Relaxed structures from a DFT study of the gas-phase protolysis CoCp(CO)2 + HCOOH → Co(HCOO)(CO)2 + CpH

They can include metastable forms and fragments. Learned potentials proposed many of the starting structures.

A free molecule (3 C, 1 Co, 1 H and 4 O atoms, triplet), relaxed in ωB97X-D3(BJ):
9
pbc="F F F"
Co -0.183 0.242 -0.534
C -1.577 -0.942 -1.027
O -2.401 -1.682 -1.27
C 1.208 -0.308 -1.695
O 2.069 -0.666 -2.34
O 0.432 -0.361 1.456
C 0.228 0.84 1.748
H 0.396 1.196 2.785
O -0.172 1.681 0.877

A free molecule (3 C, 1 Co, 1 H and 4 O atoms, singlet), relaxed in ωB97X-D3(BJ):
9
pbc="F F F"
Co 0.286 -0.055 0.073
C 1.331 0.529 1.429
O 1.967 0.909 2.289
C 1.562 -1.082 -0.694
O 2.346 -1.735 -1.194
O -1.21 -0.407 -1.198
C -1.914 0.366 -0.486
H -2.969 0.567 -0.754
O -1.399 0.906 0.535

The products' complex (8 C, 1 Co, 7 H and 4 O atoms, singlet), relaxed in ωB97X-D3(BJ):
20
pbc="F F F"
Co 0.297 -0.052 -0.394
C -1.149 -1.186 0.478
H -0.959 -2.13 0.994
C -1.353 -1.091 -0.926
H -1.317 -1.903 -1.654
C -1.511 0.295 -1.228
H -1.617 0.723 -2.226
C -1.398 1.001 0.001
H -1.44 2.089 0.073
C -1.685 0.061 1.16
H -2.758 -0.002 1.43
C 1.205 1.214 -1.379
O 1.686 2.043 -1.983
C 1.501 -1.384 -0.812
O 2.175 -2.264 -1.045
O 3.143 0.444 0.394
C 2.383 0.566 1.354
H 2.794 0.831 2.357
O 1.107 0.42 1.351
H -1.104 0.323 2.054
